Relaxed structures from a DFT study of these cases:
- a Si dangling bond (backed by three N) with P in place of the Si near the interface of SiO2 on Si3N4
- a Si dangling bond (backed by three N) near the interface of SiO2 on Si3N4

They can include metastable forms and reference structures, such as a clean host or a free molecule. Learned potentials proposed many of the starting structures, and made any amorphous part.

A periodic cell (H10N81O75PSi96), relaxed in HSE06:
263
Lattice="11.3 0 0 0 11.3 0 0.0291 0.0511 25.4063" pbc="T T T"
Si 1.056 7.942 -0.002
O 6.311 10.146 0.148
Si 6.875 8.626 0.247
Si 3.225 9.73 0.319
O 10.508 10.582 0.33
O 9.024 5.894 0.364
N 1.807 6.475 0.365
N 10.729 7.868 0.443
Si 9.643 2.251 0.701
O 5.008 5.92 0.795
N 4.204 8.368 0.816
N 1.69 9.269 0.898
O 11.092 2.947 0.956
Si 1.163 2.026 1.067
Si 6.139 4.796 1.086
N 3.786 11.143 1.105
N 8.31 3.095 1.3
Si 3.49 3.834 1.341
Si 5.518 10.908 1.296
Si 10.021 6.614 1.415
N 6.278 1.035 1.634
O 2.565 2.544 1.687
N 5.1 3.513 1.734
N 9.274 0.87 1.83
N 6.636 7.962 1.83
Si 10.632 11.126 1.888
N 11.217 5.511 2.016
Si 1.537 6.134 1.985
Si 7.786 1.597 2.084
N 0.691 0.879 2.217
N 2.728 4.962 2.357
N 7.123 5.283 2.43
Si 5.042 8.414 2.377
Si 1.319 9.198 2.595
Si 5.529 2.156 2.733
Si 8.046 3.895 2.808
N 5.215 10.051 2.81
N 9.159 7.11 2.898
H 10.286 9.054 2.949
N 10.995 9.774 2.863
Si 3.768 11.016 2.9
Si 7.404 6.923 2.954
N 1.487 7.545 3.09
N 7.087 2.548 3.419
Si 10.991 4.62 3.468
H 3.635 6.874 3.461
N 2.4 10.179 3.544
N 4.316 1.264 3.644
N 0.883 3.42 3.749
N 9.501 3.849 3.745
N 4.408 7.481 3.684
Si 0.713 1.689 3.827
Si 2.389 4.229 3.867
H 9.74 1.886 4.102
N 10.468 1.276 4.438
Si 9.66 6.719 4.534
N 6.825 7.379 4.576
N 2.416 5.658 4.744
N 11.168 6.001 4.652
Si 1.355 6.919 4.732
N 1.96 1.143 4.905
N 3.432 3.51 5.026
Si 3.525 1.841 5.117
N 8.436 5.558 5.102
Si 1.906 10.728 5.129
H 7.427 2.462 5.195
Si 5.243 7.204 5.154
Si 9.031 4.028 5.459
N 0.333 10.414 5.68
Si 10.28 0.307 5.771
N 9.265 7.775 5.844
Si 7.784 6.848 5.916
N 8.066 2.716 5.958
Si 3.312 4.985 5.973
N 4.868 5.666 6.018
N 1.876 7.712 6.212
N 3.095 10.183 6.298
N 8.919 10.675 6.258
H 10.833 5.026 6.378
N 5.067 8.279 6.541
N 4.156 1.455 6.696
N 10.161 4.325 6.663
Si 3.368 8.533 6.81
Si 9.289 9.083 6.887
P 4.459 11.052 6.916
N 10.708 0.858 7.31
N 2.284 5.176 7.377
Si 5.79 5.266 7.426
N 6.998 6.552 7.389
Si 0.335 10.647 7.384
Si 7.462 2.492 7.542
N 6.043 3.529 7.629
Si 1.841 6.799 7.743
N 7.691 9.161 7.726
Si 7.97 10.895 7.725
Si 6.326 8.139 7.837
N 6.79 0.873 7.896
N 10.746 9.286 7.948
N 1.604 0.222 8.132
Si 4.665 2.52 8.076
Si 10.243 3.807 8.25
N 0.576 3.167 8.268
N 3.179 7.691 8.329
Si 0.511 1.504 8.402
N 8.916 2.729 8.505
Si 1.954 4.064 8.627
N 4.195 10.861 8.645
N 4.911 5.536 8.848
N 3.26 3.082 8.864
N 0.591 6.955 8.934
Si 5.656 0.362 9.208
N 8.861 11.17 9.17
Si 0.238 8.607 9.29
Si 4.311 7.01 9.438
Si 2.575 10.986 9.403
N 5.624 8.145 9.452
Si 9.394 1.464 9.571
N 10.219 4.872 9.592
H 5.272 4.967 9.604
N 5.083 1.844 9.696
N 1.688 9.556 9.846
N 11.072 1.273 9.962
H 9.378 4.841 10.148
N 1.711 4.833 10.159
Si 0.252 5.747 10.198
N 6.456 10.647 10.278
Si 3.557 2.295 10.403
N 2.395 1.002 10.652
Si 8.04 11.183 10.662
Si 5.872 9.136 10.831
N 10.909 8.684 10.883
N 8.428 1.579 10.969
N 3.871 6.49 11.027
H 8.804 7.042 11.035
Si 2.931 5.023 11.342
Si 0.643 0.862 11.357
Si 1.179 9.216 11.448
N 3.671 3.476 11.697
N 11.175 6.258 11.834
Si 9.978 7.542 11.761
O 7.056 8.746 11.906
N 4.48 9.167 11.901
N 8.705 10.759 12.212
Si 3.771 7.636 12.307
N 0.951 10.679 12.259
N 2.045 8.02 12.385
Si 9.08 1.17 12.475
N 10.783 1.592 12.583
O 2.24 5.423 12.77
O 5.604 4.738 12.929
Si 1.161 6.623 12.925
Si 7.445 9.938 12.986
N 6.095 11.06 13.017
Si 4.528 3.533 13.242
N 9.614 8.169 13.312
Si 4.621 10.238 13.3
H 10.185 8.982 13.515
O 3.273 11.118 13.498
O 5.41 2.239 13.577
O 8.042 1.639 13.657
N 4.662 7.054 13.743
Si 1.711 10.748 13.778
Si 6.512 1.144 13.939
Si 6.014 5.963 13.905
O 7.46 6.755 13.882
Si 0.115 1.882 14.122
O 1.173 3.091 14.196
O 0.847 6.894 14.503
Si 8.416 7.944 14.51
O 0.941 0.575 14.602
O 3.594 3.729 14.599
N 7.576 9.445 14.636
O 1.522 9.433 14.666
N 4.858 9.548 14.884
O 10.25 2.14 15.188
Si 4.528 7.921 15.232
O 6.205 5.165 15.313
Si 2.241 3.293 15.411
Si 1.541 8.031 15.448
O 6.398 0.533 15.452
Si 6.293 10.196 15.617
O 3.059 7.636 15.818
O 9.117 7.764 15.951
O 2.422 1.882 16.241
O 5.641 7.401 16.319
O 1.537 4.373 16.448
Si 6.341 5.972 16.702
Si 10.248 1.985 16.788
O 10.514 5.805 16.829
O 0.837 8.249 16.876
O 8.762 1.546 17.167
Si 9.306 6.797 17.229
O 6.163 9.972 17.229
O 0.097 0.969 17.268
O 7.832 6.104 17.325
Si 1.701 0.902 17.371
Si 0.217 4.669 17.389
O 10.584 3.372 17.504
O 1.977 10.581 17.486
O 5.486 5.126 17.738
Si 1.23 9.257 18.098
O 4.7 2.796 18.386
Si 7.987 1.787 18.551
O 7.291 3.25 18.596
O 9.665 7.517 18.65
Si 5.848 10.771 18.61
O 6.851 0.699 18.706
O 2.28 1.575 18.728
Si 5.819 3.914 18.736
O 11.104 9.697 18.734
O 4.396 0.166 18.758
O 0.596 5.079 18.89
Si 3.843 1.644 19.134
O 2.106 8.406 19.193
Si 9.987 8.845 19.543
O 9.061 1.494 19.713
O 8.571 9.576 19.777
O 6.047 9.835 19.924
O 5.755 4.636 20.172
O 3.845 6.572 20.215
Si 0.745 4.966 20.491
Si 2.51 7.474 20.477
O 3.929 2.105 20.677
O 1.85 3.81 20.724
O 1.319 6.438 20.908
Si 7.377 9.84 20.855
Si 4.849 5.617 21.08
O 10.611 8.743 21.051
Si 8.976 0.985 21.245
O 10.663 4.541 21.282
Si 3.142 3.243 21.51
O 7.671 11.322 21.494
O 10.242 0.054 21.615
O 2.872 8.451 21.729
O 8.975 2.401 22.034
O 4.005 4.541 21.955
O 5.8 6.533 21.984
O 7.271 8.708 22.009
Si 10.841 9.95 22.141
O 1.117 10.256 22.377
Si 10.05 3.55 22.454
O 2.669 2.468 22.82
Si 6.816 7.402 22.878
O 11.294 2.69 22.999
Si 2.188 9.203 22.976
O 8.095 6.487 23.285
O 10.135 9.452 23.502
Si 1.414 2.947 23.685
O 9.332 4.329 23.682
O 1.459 4.624 23.761
O 1.282 8.147 23.813
O 3.68 6.544 24.02
O 3.218 9.829 24.073
Si 8.341 5.362 24.438
N 6.117 7.787 24.395
Si 2.545 5.506 24.598
H 9.554 1.827 24.732
O 1.508 1.893 24.913
O 6.933 4.763 25.025
Si 4.714 7.164 25.141
Si 9.966 9.264 25.093
O 3.356 4.239 25.201
O 8.448 8.883 25.36

A periodic cell (H10N81O75PSi96, charge -1, net moment 1 μB), relaxed in HSE06:
263
Lattice="11.3 0 0 0 11.3 0 0.0291 0.0511 25.4063" pbc="T T T"
Si 1.05 7.972 0.006
O 6.318 10.175 0.135
Si 6.871 8.653 0.256
Si 3.224 9.759 0.319
O 10.496 10.612 0.331
O 9.042 5.917 0.36
N 1.804 6.51 0.378
N 10.725 7.897 0.452
Si 9.651 2.292 0.701
O 5.008 5.958 0.788
N 4.206 8.405 0.827
O 11.095 2.996 0.949
N 1.687 9.3 0.893
Si 1.16 2.065 1.066
Si 6.143 4.84 1.076
N 3.79 11.18 1.077
N 8.316 3.138 1.283
Si 3.487 3.879 1.334
Si 5.52 10.953 1.271
Si 10.021 6.641 1.429
N 6.281 1.085 1.584
O 2.564 2.586 1.663
N 5.104 3.561 1.698
N 9.276 0.911 1.826
N 6.637 7.998 1.843
Si 10.632 11.163 1.889
N 11.222 5.547 2.027
Si 1.541 6.175 2.006
Si 7.784 1.638 2.062
N 0.686 0.919 2.21
N 2.729 4.997 2.359
N 7.128 5.317 2.42
Si 5.05 8.466 2.397
Si 1.325 9.235 2.598
Si 5.528 2.206 2.688
Si 8.052 3.929 2.801
N 5.229 10.112 2.79
N 9.156 7.131 2.909
N 10.999 9.808 2.857
Si 3.776 11.074 2.884
Si 7.399 6.95 2.971
H 10.29 9.093 2.971
N 1.495 7.585 3.111
N 7.081 2.583 3.391
Si 10.996 4.645 3.477
H 3.573 7.036 3.513
N 2.412 10.228 3.511
N 4.294 1.35 3.563
N 0.888 3.446 3.745
N 9.507 3.864 3.735
N 4.419 7.543 3.71
Si 0.717 1.713 3.837
Si 2.39 4.266 3.872
H 9.729 1.847 4.119
N 10.483 1.27 4.453
Si 9.66 6.725 4.547
N 6.822 7.388 4.592
N 11.177 6.026 4.659
N 2.424 5.695 4.751
Si 1.364 6.959 4.774
N 1.971 1.164 4.894
N 3.429 3.539 5.015
Si 3.542 1.866 5.085
N 8.435 5.555 5.099
Si 1.942 10.742 5.124
H 7.416 2.463 5.189
Si 5.239 7.236 5.191
Si 9.028 4.02 5.456
N 0.375 10.398 5.683
Si 10.315 0.283 5.786
N 8.063 2.706 5.945
Si 7.783 6.84 5.929
N 9.262 7.767 5.856
Si 3.317 5.003 5.978
N 4.873 5.682 6.034
N 3.163 10.188 6.234
N 1.898 7.737 6.26
N 8.941 10.662 6.26
P 4.657 11.092 6.304
H 10.839 5.014 6.377
N 4.25 1.465 6.611
N 5.09 8.304 6.588
N 10.17 4.305 6.651
Si 3.401 8.605 6.909
Si 9.297 9.075 6.902
N 10.752 0.828 7.317
N 2.288 5.17 7.378
Si 5.796 5.239 7.439
N 7.006 6.53 7.4
Si 0.373 10.613 7.398
Si 7.456 2.446 7.534
N 6.056 3.505 7.635
N 7.705 9.146 7.731
Si 7.967 10.886 7.724
Si 1.861 6.796 7.766
N 6.767 0.827 7.862
Si 6.347 8.117 7.875
N 10.751 9.26 7.947
Si 4.69 2.455 8.062
N 1.639 0.168 8.171
Si 10.259 3.764 8.233
N 0.595 3.132 8.251
Si 0.554 1.463 8.421
N 3.198 7.667 8.375
N 8.925 2.693 8.482
Si 1.97 4.035 8.611
N 3.269 3.038 8.832
N 4.91 5.495 8.859
N 0.588 6.924 8.943
N 4.179 10.578 8.971
Si 5.538 0.22 9.186
N 8.876 11.159 9.157
Si 0.209 8.572 9.306
Si 2.615 10.884 9.449
Si 4.335 6.975 9.463
N 5.677 8.065 9.492
Si 9.407 1.445 9.561
N 10.229 4.825 9.582
H 5.26 4.905 9.603
N 5.066 1.762 9.66
N 1.619 9.508 9.873
N 11.077 1.261 9.965
H 9.388 4.782 10.137
N 1.721 4.798 10.15
Si 0.257 5.706 10.193
N 6.491 10.614 10.265
Si 3.547 2.238 10.376
Si 8.044 11.169 10.641
N 2.363 0.986 10.683
Si 5.848 9.138 10.819
N 10.855 8.623 10.896
N 8.439 1.564 10.96
N 3.874 6.458 11.048
H 8.767 6.948 11.084
Si 2.935 4.988 11.336
Si 0.657 0.842 11.351
Si 1.126 9.172 11.463
N 3.687 3.444 11.675
N 11.168 6.2 11.841
Si 9.953 7.471 11.776
O 7.023 8.725 11.922
N 4.468 9.138 11.924
N 8.697 10.74 12.206
Si 3.754 7.614 12.314
N 0.918 10.643 12.27
N 2.022 7.982 12.397
Si 9.08 1.146 12.464
N 10.78 1.569 12.585
O 2.236 5.378 12.768
O 5.602 4.722 12.938
Si 1.155 6.576 12.926
Si 7.428 9.925 12.97
N 6.077 11.047 13.022
Si 4.524 3.51 13.222
N 9.61 8.118 13.326
Si 4.605 10.218 13.298
H 10.163 8.953 13.489
O 3.253 11.089 13.515
O 5.411 2.229 13.585
O 8.04 1.619 13.65
N 4.641 7.03 13.765
Si 1.69 10.72 13.776
Si 6.51 1.129 13.932
Si 5.994 5.947 13.918
O 7.441 6.738 13.912
Si 0.109 1.857 14.117
O 1.162 3.072 14.195
O 0.853 6.848 14.515
Si 8.4 7.935 14.515
O 0.936 0.555 14.614
O 3.589 3.709 14.587
N 7.572 9.44 14.63
O 1.495 9.408 14.673
N 4.851 9.537 14.893
O 10.249 2.13 15.191
Si 4.518 7.912 15.241
O 6.184 5.15 15.332
Si 2.237 3.283 15.397
Si 1.532 8.004 15.446
O 6.399 0.526 15.453
Si 6.29 10.188 15.605
O 3.051 7.633 15.839
O 9.093 7.767 15.968
O 2.418 1.879 16.246
O 5.631 7.397 16.336
O 1.531 4.367 16.437
Si 6.329 5.969 16.71
Si 10.247 1.983 16.786
O 10.5 5.802 16.833
O 0.827 8.23 16.879
O 8.758 1.551 17.168
Si 9.292 6.793 17.235
O 6.166 9.973 17.227
O 0.09 0.966 17.281
O 7.822 6.093 17.337
Si 1.696 0.897 17.367
Si 0.215 4.668 17.377
O 10.583 3.37 17.504
O 1.969 10.575 17.482
O 5.475 5.133 17.758
Si 1.225 9.247 18.087
O 4.696 2.802 18.402
Si 7.984 1.793 18.55
O 7.287 3.255 18.602
Si 5.848 10.775 18.601
O 6.849 0.705 18.71
O 2.276 1.567 18.729
Si 5.815 3.92 18.747
O 9.653 7.512 18.66
O 11.102 9.687 18.733
O 4.396 0.17 18.758
O 0.603 5.082 18.877
Si 3.836 1.644 19.138
O 2.11 8.409 19.189
Si 9.982 8.844 19.545
O 9.06 1.504 19.712
O 8.57 9.586 19.776
O 6.046 9.845 19.92
O 5.762 4.641 20.186
O 3.851 6.583 20.22
Si 0.744 4.974 20.477
Si 2.512 7.481 20.475
O 3.916 2.106 20.684
O 1.849 3.82 20.719
O 1.318 6.444 20.898
Si 7.375 9.854 20.851
Si 4.854 5.628 21.087
O 10.602 8.751 21.055
Si 8.977 0.997 21.244
O 10.657 4.555 21.262
Si 3.138 3.255 21.511
O 7.67 11.336 21.49
O 10.241 0.065 21.614
O 2.864 8.458 21.728
O 8.976 2.415 22.031
O 4.003 4.552 21.954
O 5.804 6.544 21.992
O 7.264 8.727 22.007
Si 10.837 9.959 22.144
Si 10.047 3.572 22.445
O 1.114 10.264 22.37
O 2.664 2.496 22.828
Si 6.814 7.426 22.888
O 11.297 2.722 22.987
Si 2.183 9.211 22.977
O 8.104 6.526 23.287
O 10.131 9.473 23.507
Si 1.409 2.982 23.69
O 9.326 4.36 23.663
O 1.45 4.661 23.76
O 1.27 8.162 23.815
O 3.668 6.588 24.021
O 3.216 9.839 24.067
Si 8.35 5.395 24.437
N 6.112 7.817 24.398
Si 2.534 5.548 24.603
H 9.57 1.861 24.733
O 1.49 1.921 24.908
O 6.936 4.807 25.012
Si 4.705 7.205 25.147
Si 9.961 9.288 25.102
O 3.35 4.281 25.192
O 8.444 8.898 25.357

A periodic cell (H10N81O75PSi96, charge -2), relaxed in HSE06:
263
Lattice="11.3 0 0 0 11.3 0 0.0291 0.0511 25.4063" pbc="T T T"
Si 1.055 7.983 0.024
O 6.321 10.185 0.14
Si 6.869 8.667 0.267
Si 3.229 9.777 0.344
O 10.498 10.614 0.323
O 9.062 5.923 0.353
N 1.811 6.521 0.388
N 10.726 7.902 0.455
Si 9.661 2.296 0.689
O 5.016 5.983 0.77
N 4.215 8.424 0.842
O 11.101 3.009 0.93
N 1.691 9.306 0.906
Si 1.159 2.068 1.055
Si 6.152 4.867 1.051
N 3.795 11.188 1.092
N 8.328 3.151 1.255
Si 3.494 3.89 1.312
Si 5.517 10.975 1.272
Si 10.031 6.645 1.44
N 6.289 1.113 1.527
O 2.566 2.599 1.607
N 5.122 3.59 1.635
N 9.278 0.918 1.809
N 6.646 8.01 1.852
Si 10.637 11.167 1.886
Si 7.784 1.651 2.034
N 11.232 5.554 2.028
Si 1.558 6.172 2.02
N 0.683 0.924 2.197
N 2.738 4.987 2.356
N 7.14 5.328 2.397
Si 5.065 8.493 2.418
Si 5.525 2.24 2.627
Si 1.342 9.242 2.619
Si 8.059 3.935 2.78
N 5.261 10.14 2.798
N 9.162 7.129 2.916
N 11.006 9.811 2.851
Si 3.808 11.11 2.941
Si 7.403 6.952 2.977
H 10.297 9.102 2.995
N 1.513 7.581 3.128
N 7.08 2.597 3.356
N 4.275 1.442 3.452
Si 11.004 4.64 3.472
H 3.523 7.158 3.53
N 2.435 10.228 3.512
N 0.886 3.438 3.718
N 9.507 3.866 3.72
N 4.428 7.556 3.719
Si 0.706 1.709 3.84
Si 2.409 4.223 3.869
H 9.694 1.807 4.106
N 10.464 1.257 4.444
Si 9.668 6.715 4.556
N 6.816 7.37 4.596
N 11.183 6.012 4.66
N 2.432 5.657 4.752
Si 1.381 6.928 4.791
N 1.939 1.168 4.887
N 3.428 3.477 5.007
Si 3.585 1.754 5.09
N 8.443 5.547 5.103
Si 1.975 10.75 5.132
H 7.386 2.467 5.189
Si 5.23 7.213 5.204
Si 9.024 4.004 5.445
N 0.381 10.392 5.674
Si 10.325 0.267 5.782
N 8.042 2.704 5.938
Si 7.783 6.829 5.932
N 9.262 7.759 5.859
Si 3.329 4.936 5.968
N 4.879 5.646 6.035
P 4.54 11.155 6.053
N 1.903 7.698 6.275
N 3.109 10.145 6.288
N 8.944 10.653 6.262
H 10.861 4.963 6.354
N 10.182 4.266 6.634
N 5.083 8.266 6.607
N 4.25 1.513 6.676
Si 3.402 8.595 6.943
Si 9.301 9.068 6.905
N 10.763 0.814 7.315
N 2.302 5.136 7.383
Si 5.802 5.223 7.447
N 7.011 6.516 7.404
Si 0.394 10.6 7.386
Si 7.449 2.431 7.535
N 6.073 3.503 7.678
N 7.706 9.132 7.733
Si 7.958 10.874 7.718
Si 1.872 6.761 7.768
N 6.77 0.815 7.876
Si 6.345 8.104 7.875
N 10.763 9.249 7.944
Si 4.695 2.448 8.094
N 1.642 0.156 8.193
Si 10.265 3.743 8.222
N 0.599 3.116 8.264
Si 0.557 1.447 8.423
N 3.192 7.64 8.4
N 8.93 2.675 8.473
Si 1.977 4.016 8.624
N 3.28 3.039 8.883
N 4.917 5.482 8.871
N 0.588 6.904 8.945
N 4.187 10.53 9.048
Si 5.528 0.208 9.179
N 8.883 11.139 9.152
Si 0.214 8.555 9.299
Si 9.41 1.427 9.55
Si 4.338 6.956 9.471
N 5.681 8.044 9.499
Si 2.622 10.861 9.462
N 10.225 4.811 9.572
H 5.273 4.889 9.609
N 5.069 1.742 9.696
N 1.615 9.491 9.884
N 11.075 1.25 9.97
H 9.374 4.775 10.111
N 1.713 4.786 10.164
Si 0.249 5.692 10.19
N 6.497 10.606 10.264
Si 3.551 2.219 10.401
Si 8.046 11.155 10.629
N 2.36 0.972 10.711
Si 5.821 9.146 10.802
N 10.847 8.606 10.892
N 8.442 1.55 10.952
N 3.872 6.443 11.063
H 8.754 6.935 11.088
Si 0.658 0.831 11.35
Si 2.928 4.975 11.346
Si 1.113 9.159 11.466
N 3.681 3.434 11.702
N 11.156 6.184 11.846
Si 9.946 7.457 11.771
O 6.992 8.721 11.926
N 4.451 9.133 11.934
N 8.688 10.729 12.207
Si 3.744 7.606 12.316
N 0.898 10.627 12.279
N 2.01 7.972 12.409
Si 9.075 1.134 12.455
N 10.773 1.56 12.59
O 2.226 5.37 12.78
Si 1.143 6.565 12.928
O 5.609 4.717 12.951
Si 7.407 9.921 12.958
N 6.061 11.047 13.028
Si 4.523 3.509 13.232
N 9.608 8.115 13.322
Si 4.59 10.214 13.298
H 10.135 8.971 13.454
O 3.238 11.083 13.53
O 8.038 1.611 13.648
O 5.409 2.232 13.612
N 4.638 7.026 13.774
Si 1.673 10.712 13.779
Si 6.508 1.125 13.933
Si 5.992 5.947 13.922
O 7.441 6.734 13.92
Si 0.105 1.853 14.114
O 1.168 3.062 14.19
O 0.843 6.837 14.523
Si 8.399 7.94 14.508
O 0.924 0.549 14.624
O 3.592 3.716 14.603
N 7.564 9.439 14.625
O 1.48 9.405 14.686
N 4.842 9.536 14.899
O 10.257 2.149 15.197
Si 4.512 7.912 15.243
O 6.184 5.155 15.341
Si 2.235 3.284 15.393
Si 1.523 7.996 15.446
O 6.402 0.524 15.457
Si 6.286 10.186 15.6
O 3.044 7.63 15.841
O 9.088 7.774 15.968
O 2.415 1.883 16.25
O 5.621 7.402 16.347
O 1.522 4.368 16.431
Si 6.325 5.978 16.715
Si 10.25 1.994 16.79
O 10.489 5.804 16.834
O 0.828 8.223 16.888
O 8.758 1.565 17.165
Si 9.287 6.804 17.234
O 6.165 9.975 17.226
O 0.088 0.973 17.288
O 7.816 6.105 17.347
Si 1.695 0.9 17.367
Si 0.212 4.676 17.375
O 10.585 3.376 17.52
O 1.968 10.578 17.482
O 5.473 5.141 17.765
Si 1.227 9.248 18.088
O 4.697 2.81 18.406
Si 7.986 1.8 18.548
O 7.287 3.261 18.609
Si 5.85 10.782 18.595
O 6.85 0.713 18.701
O 2.276 1.569 18.73
O 9.652 7.522 18.66
O 11.104 9.693 18.732
O 4.398 0.18 18.759
Si 5.816 3.929 18.754
O 0.615 5.104 18.867
Si 3.835 1.652 19.141
O 2.116 8.422 19.194
Si 9.983 8.854 19.546
O 9.065 1.504 19.705
O 8.572 9.598 19.773
O 6.048 9.857 19.918
O 5.766 4.653 20.191
O 3.859 6.602 20.228
Si 0.751 4.989 20.469
Si 2.517 7.498 20.485
O 3.916 2.118 20.685
O 1.859 3.837 20.706
Si 7.377 9.867 20.85
O 1.323 6.458 20.895
Si 4.862 5.645 21.095
O 10.603 8.759 21.055
Si 8.983 1.007 21.242
O 10.658 4.57 21.239
O 7.671 0.052 21.484
Si 3.14 3.271 21.512
O 10.241 0.07 21.614
O 2.862 8.473 21.738
O 8.981 2.431 22.015
O 4.007 4.567 21.953
O 5.818 6.557 21.994
O 7.264 8.743 22.003
Si 10.837 9.964 22.152
Si 10.052 3.591 22.43
O 1.114 10.269 22.376
O 2.664 2.516 22.827
Si 6.82 7.446 22.898
O 11.306 2.743 22.958
Si 2.183 9.22 22.997
O 8.121 6.559 23.285
O 10.125 9.474 23.506
O 9.333 4.386 23.638
Si 1.406 3 23.692
O 1.445 4.681 23.755
O 1.265 8.173 23.827
O 3.66 6.621 24.017
O 3.215 9.848 24.082
Si 8.366 5.419 24.431
N 6.11 7.839 24.397
Si 2.531 5.571 24.602
H 9.584 1.867 24.718
O 1.468 1.917 24.887
O 6.947 4.838 24.986
Si 4.699 7.234 25.149
Si 9.961 9.289 25.107
O 3.356 4.304 25.167
O 8.442 8.898 25.351
